Relaxed crystal structures

Cs3NbSe2S2 (Fmm2), relaxed in r2SCAN+rVV10:
{"group": "Fmm2", "cell": {"a": 10.601, "b": 13.178, "c": 8.699}, "sites": [["Cs", "4a", 0, 0, 0], ["Cs", "8b", 0.25, 0.25, 0.1033], ["Nb", "4a", 0, 0, 0.5048], ["Se", "8c", 0, 0.1555, 0.3535], ["S", "8d", 0.1714, 0, 0.6592]]}

KNbN2 (R-3m), relaxed in r2SCAN+rVV10:
{"group": "R-3m", "cell": {"a": 3.151, "c": 18.943}, "sites": [["K", "3a", 0, 0, 0], ["Nb", "3b", 0, 0, 0.5], ["N", "6c", 0, 0, 0.2237]]}

Ag3NbS4 (P-43m), relaxed in r2SCAN:
{"group": "P-43m", "cell": {"a": 6.054}, "sites": [["Nb", "1a", 0, 0, 0], ["Ag", "3d", 0.5, 0, 0], ["S", "4e", 0.2229, 0.2229, 0.2229]]}

Mg3NbON3 (Pm-3m), relaxed in r2SCAN+rVV10:
{"group": "Pm-3m", "cell": {"a": 4.291}, "sites": [["Nb", "1a", 0, 0, 0], ["N", "3d", 0.5, 0, 0], ["Mg", "3c", 0, 0.5, 0.5], ["O", "1b", 0.5, 0.5, 0.5]]}

Ca3NbON3 (R3m), relaxed in r2SCAN+rVV10:
{"group": "R3m", "cell": {"a": 6.8, "c": 8.326}, "sites": [["Nb", "3a", 0, 0, 0.055], ["N", "9b", 0.8551, 0.1449, 0.1599], ["Ca", "9b", 0.1668, 0.8332, 0.3518], ["O", "3a", 0, 0, 0.5218]]}

Li3NbS4 (Pm-3m), relaxed in r2SCAN+rVV10:
{"group": "Pm-3m", "cell": {"a": 4.978}, "sites": [["Li", "3c", 0, 0.5, 0.5], ["Nb", "1a", 0, 0, 0], ["S", "1b", 0.5, 0.5, 0.5], ["S", "3d", 0.5, 0, 0]]}

Sr3NbON3 (R3m), relaxed in r2SCAN+rVV10:
{"group": "R3m", "cell": {"a": 7.275, "c": 8.913}, "sites": [["Nb", "3a", 0, 0, 0.058], ["N", "9b", 0.8638, 0.1362, 0.1486], ["Sr", "9b", 0.1661, 0.8339, 0.349], ["O", "3a", 0, 0, 0.5211]]}

Ca2LaNbN4 (Cm), relaxed in r2SCAN:
{"group": "Cm", "cell": {"a": 7.121, "b": 7.156, "c": 4.967, "beta": 90.04}, "sites": [["Nb", "2a", 0.038, 0, 0.038], ["N", "4b", 0.207, 0.2048, 0.9921], ["N", "2a", 0.9905, 0, 0.4108], ["N", "2a", 0.5042, 0, 0.5025], ["La", "2a", 0.5027, 0, -0.0072], ["Ca", "4b", 0.2469, 0.2474, 0.4918]]}

CsNbN2 (Fd-3m), relaxed in r2SCAN+rVV10:
{"group": "Fd-3m", "origin": 2, "cell": {"a": 8.87}, "sites": [["Nb", "8a", 0.125, 0.125, 0.125], ["Cs", "8b", 0.375, 0.375, 0.375], ["N", "16c", 0, 0, 0]]}
